Relaxed structures: Pm-3m Sr3BiN(100) on Pmc21 InGaN2(010) [wurtzite (10-10)]

2 cells of Sr3BiN(100) on 3 of InGaN2(010), with [001] along [001]; the film is strained by +4.6% and −3.8% in the plane and +0.1% along its normal. The learned potential PET-MAD placed the film on the substrate, for up to three pairs of terminations. DFT then relaxed up to 6 Å on each side of the interface, with the rest of the substrate held and the rest of the film rigid, and the same atoms of each slab alone.

The interface (10 Bi, 24 Ga, 24 In, 58 N and 30 Sr atoms), relaxed in r2SCAN+rVV10:
146
Lattice="0 5.4497 0 -10.0234 0 0 0 0 64" pbc="T T F"
N -10.022 3.218 7.435
N -6.681 3.218 7.435
N -3.34 3.218 7.435
In -6.683 5.247 7.661
In -3.342 5.247 7.661
In -0.001 5.247 7.661
Ga -8.351 2.714 8.273
Ga -5.01 2.714 8.273
Ga -1.669 2.714 8.273
N -8.354 0.776 8.476
N -5.013 0.776 8.476
N -1.672 0.776 8.476
N -8.353 3.503 10.127
N -5.012 3.503 10.127
N -1.671 3.503 10.127
Ga -8.353 5.433 10.299
Ga -5.011 5.433 10.299
Ga -1.67 5.433 10.299
N -6.682 0.567 11.151
N -3.341 0.567 11.151
N 0 0.567 11.151
In -6.682 2.741 11.196
In -3.341 2.741 11.196
In 0 2.741 11.196
In -6.682 5.449 13.232
In -3.341 5.449 13.232
In 0 5.449 13.232
N -6.682 3.278 13.298
N -3.341 3.278 13.298
N 0 3.278 13.298
Ga -8.353 2.717 14.207
Ga -5.012 2.717 14.207
Ga -1.671 2.717 14.207
N -8.353 0.774 14.306
N -5.012 0.774 14.306
N -1.671 0.774 14.306
N -8.353 3.499 15.984
N -5.012 3.499 15.984
N -1.671 3.499 15.984
Ga -8.353 5.442 16.082
Ga -5.012 5.442 16.082
Ga -1.671 5.442 16.082
N -6.682 0.553 16.991
N -3.341 0.553 16.991
N 0 0.553 16.991
In -6.682 2.724 17.057
In -3.341 2.724 17.057
In 0 2.724 17.057
N -6.682 3.278 19.147
N -3.341 3.278 19.147
N 0 3.278 19.147
In -6.682 5.449 19.081
In -3.341 5.449 19.081
In 0 5.449 19.081
Ga -8.353 2.717 20.056
Ga -5.012 2.717 20.056
Ga -1.671 2.717 20.056
N -8.353 0.774 20.154
N -5.012 0.774 20.154
N -1.671 0.774 20.154
N -8.353 3.499 21.832
N -5.012 3.499 21.832
N -1.671 3.499 21.832
Ga -8.353 5.442 21.931
Ga -5.012 5.442 21.931
Ga -1.671 5.442 21.931
N -6.682 0.553 22.84
N -3.341 0.553 22.84
N 0 0.553 22.84
In -6.682 2.724 22.906
In -3.341 2.724 22.906
In 0 2.724 22.906
In -10.008 0.005 24.938
In -6.701 5.449 24.939
In -3.328 5.442 24.895
N -10.004 3.285 24.978
N -3.356 3.286 24.974
N -6.678 3.271 25.054
N -1.683 0.799 25.94
Ga -8.393 2.705 25.935
Ga -4.967 2.72 25.92
Ga -1.669 2.73 25.864
N -8.348 0.763 26.039
N -4.995 0.779 25.96
N -1.68 3.533 27.562
Ga -4.926 0.006 27.696
Ga -1.682 0.007 27.702
N -8.424 3.486 27.773
N -4.913 3.482 27.793
Ga -8.409 0.006 27.873
In -6.691 2.594 28.533
N -6.64 0.493 28.688
N -0.048 0.564 28.667
N -3.353 0.505 28.795
In -3.132 2.714 28.918
In -0.144 2.735 28.869
N -1.623 2.947 30.56
Sr -5.159 5.41 30.562
Sr -1.335 0.169 30.719
Sr -1.575 2.901 33.086
Bi -9.024 0.141 33.415
Sr -6.676 2.835 33.402
Bi -4.02 0.187 33.57
Sr -6.59 0.15 35.925
Sr -1.528 0.163 35.89
Sr -9.127 2.884 35.851
N -6.587 2.87 35.854
Sr -4.042 2.889 35.858
N -1.568 2.887 35.937
Bi -9.086 0.156 38.502
Bi -4.075 0.156 38.502
Sr -6.581 2.881 38.502
Sr -1.569 2.881 38.502
Sr -6.581 0.156 41.11
Sr -1.569 0.156 41.11
Sr -9.086 2.881 41.11
N -6.581 2.881 41.11
Sr -4.075 2.881 41.11
N -1.569 2.881 41.11
Bi -9.086 0.156 43.718
Bi -4.075 0.156 43.718
Sr -6.581 2.881 43.718
Sr -1.569 2.881 43.718
Sr -6.581 0.156 46.326
Sr -1.569 0.156 46.326
Sr -9.086 2.881 46.326
N -6.581 2.881 46.326
Sr -4.075 2.881 46.326
N -1.569 2.881 46.326
Bi -9.086 0.156 48.934
Bi -4.075 0.156 48.934
Sr -6.581 2.881 48.934
Sr -1.569 2.881 48.934
Sr -4.091 2.881 51.395
Sr -6.608 0.158 51.541
N -6.586 2.875 51.471
Sr -1.534 0.158 51.553
N -1.564 2.877 51.619
Sr -9.056 2.882 51.686
Bi -4.036 0.154 53.888
Sr -1.8 2.879 54.059
Sr -6.214 2.876 54.16
Bi -9.11 0.153 54.282
Sr -6.132 0.144 56.584
Sr -8.878 2.877 56.592
N -6.677 2.886 56.568

The strained slab of Pm-3m Sr3BiN(100) alone (10 Bi, 10 N and 30 Sr atoms), relaxed in r2SCAN+rVV10:
50
Lattice="0 5.4497 0 -10.0234 0 0 0 0 40.32" pbc="T T F"
Sr -1.124 0.254 7.309
N -1.692 2.722 7.334
Sr -3.901 2.849 7.375
Bi -4.078 0.133 9.616
Sr -1.187 2.932 9.734
Sr -6.792 2.904 9.842
Bi -9.014 0.184 9.976
Sr -4.025 2.905 12.186
Sr -6.538 0.18 12.35
Sr -1.562 0.192 12.342
N -6.562 2.89 12.268
N -1.551 2.88 12.374
Sr -9.081 2.906 12.488
Bi -9.072 0.174 14.947
Bi -4.06 0.174 14.947
Sr -6.566 2.899 14.947
Sr -1.554 2.899 14.947
Sr -6.566 0.174 17.555
Sr -1.554 0.174 17.555
Sr -9.072 2.899 17.555
N -6.566 2.899 17.555
Sr -4.06 2.899 17.555
N -1.554 2.899 17.555
Bi -9.072 0.174 20.163
Bi -4.06 0.174 20.163
Sr -6.566 2.899 20.163
Sr -1.554 2.899 20.163
Sr -6.566 0.174 22.771
Sr -1.554 0.174 22.771
Sr -9.072 2.899 22.771
N -6.566 2.899 22.771
Sr -4.06 2.899 22.771
N -1.554 2.899 22.771
Bi -9.072 0.174 25.379
Bi -4.06 0.174 25.379
Sr -6.566 2.899 25.379
Sr -1.554 2.899 25.379
Sr -4.076 2.899 27.84
N -6.571 2.893 27.916
Sr -6.593 0.175 27.986
Sr -1.519 0.175 27.998
Sr -9.041 2.9 28.131
N -1.55 2.895 28.064
Bi -4.021 0.172 30.333
Sr -1.786 2.897 30.504
Sr -6.199 2.894 30.605
Bi -9.095 0.171 30.727
Sr -6.118 0.162 33.028
Sr -8.864 2.895 33.036
N -6.662 2.904 33.012

The interface (10 Bi, 24 Ga, 24 In, 58 N and 30 Sr atoms), relaxed in r2SCAN+rVV10:
146
Lattice="0 5.4497 0 -10.0234 0 0 0 0 64" pbc="T T F"
N -8.353 3.511 7.136
N -5.012 3.511 7.136
N -1.671 3.511 7.136
Ga -8.356 5.277 7.502
Ga -5.015 5.277 7.502
Ga -1.673 5.277 7.502
N -6.685 0.595 8.085
N -3.344 0.595 8.085
N -0.003 0.595 8.085
In -6.681 2.744 8.083
In -3.34 2.744 8.083
In 0.001 2.744 8.083
N -6.684 3.261 10.247
N -3.343 3.261 10.247
N -0.002 3.261 10.247
In -6.685 5.421 10.237
In -3.344 5.421 10.237
In -0.003 5.421 10.237
Ga -8.354 2.728 11.149
Ga -5.013 2.728 11.149
Ga -1.671 2.728 11.149
N -8.355 0.78 11.259
N -5.014 0.78 11.259
N -1.673 0.78 11.259
N -8.353 3.499 12.938
N -5.012 3.499 12.938
N -1.671 3.499 12.938
Ga -8.353 5.442 13.037
Ga -5.012 5.442 13.037
Ga -1.671 5.442 13.037
N -6.682 0.553 13.945
N -3.341 0.553 13.945
N 0 0.553 13.945
In -6.682 2.724 14.011
In -3.341 2.724 14.011
In 0 2.724 14.011
In -6.682 5.449 16.035
In -3.341 5.449 16.035
In 0 5.449 16.035
N -6.682 3.278 16.101
N -3.341 3.278 16.101
N 0 3.278 16.101
Ga -8.353 2.717 17.01
Ga -5.012 2.717 17.01
Ga -1.671 2.717 17.01
N -8.353 0.774 17.108
N -5.012 0.774 17.108
N -1.671 0.774 17.108
N -8.353 3.499 18.786
N -5.012 3.499 18.786
N -1.671 3.499 18.786
Ga -8.353 5.442 18.885
Ga -5.012 5.442 18.885
Ga -1.671 5.442 18.885
N -6.682 0.553 19.794
N -3.341 0.553 19.794
N 0 0.553 19.794
In -6.682 2.724 19.86
In -3.341 2.724 19.86
In 0 2.724 19.86
N -6.682 3.278 21.949
N -3.341 3.278 21.949
N 0 3.278 21.949
In -6.682 5.449 21.884
In -3.341 5.449 21.884
In 0 5.449 21.884
Ga -8.353 2.717 22.858
Ga -5.012 2.717 22.858
Ga -1.671 2.717 22.858
N -8.353 0.774 22.957
N -5.012 0.774 22.957
N -1.671 0.774 22.957
N -8.353 3.504 24.642
N -5.02 3.493 24.648
N -1.663 3.493 24.648
Ga -8.353 5.446 24.702
Ga -4.996 5.441 24.736
Ga -1.687 5.44 24.736
N -10.018 0.562 25.588
N -6.689 0.563 25.588
N -3.341 0.516 25.695
In -10.004 2.725 25.726
In -6.702 2.726 25.727
In -3.341 2.685 25.667
In -9.948 5.437 27.638
In -6.759 5.438 27.638
N -3.342 3.212 27.854
N -10.017 3.265 27.884
N -6.691 3.266 27.886
In -3.342 5.378 27.855
Ga -5.04 2.476 28.412
Ga -1.644 2.476 28.412
N -5.081 0.67 28.802
N -1.603 0.67 28.801
N -8.354 0.675 28.882
Ga -8.355 2.611 29.056
Sr -6.601 5.163 30.688
Sr -0.086 5.168 30.689
N -8.357 3.324 30.784
Sr -8.36 2.783 33.249
Sr -3.349 2.769 33.608
Bi -5.8 0.091 33.814
Bi -0.901 0.09 33.813
Sr -8.362 0.07 36.126
Sr -5.89 2.801 36.09
N -3.35 2.792 36.111
Sr -0.809 2.801 36.089
Sr -3.35 0.068 36.209
N -8.362 2.795 36.185
Bi -5.856 0.067 38.755
Bi -0.844 0.067 38.755
Sr -8.362 2.792 38.755
Sr -3.35 2.792 38.755
Sr -8.362 0.067 41.363
Sr -3.35 0.067 41.363
N -8.362 2.792 41.363
Sr -5.856 2.792 41.363
N -3.35 2.792 41.363
Sr -0.844 2.792 41.363
Bi -5.856 0.067 43.971
Bi -0.844 0.067 43.971
Sr -8.362 2.792 43.971
Sr -3.35 2.792 43.971
Sr -8.362 0.067 46.579
Sr -3.35 0.067 46.579
N -8.362 2.792 46.579
Sr -5.856 2.792 46.579
N -3.35 2.792 46.579
Sr -0.844 2.792 46.579
Bi -5.856 0.067 49.187
Bi -0.844 0.067 49.187
Sr -8.362 2.792 49.187
Sr -3.35 2.792 49.187
Sr -0.86 2.792 51.648
N -3.355 2.785 51.724
Sr -8.326 0.069 51.806
Sr -3.377 0.069 51.794
N -8.357 2.788 51.872
Sr -5.825 2.793 51.939
Bi -0.805 0.065 54.141
Sr -8.593 2.79 54.312
Sr -2.983 2.787 54.414
Bi -5.879 0.064 54.535
Sr -2.902 0.055 56.837
Sr -5.648 2.788 56.845
N -3.446 2.797 56.821
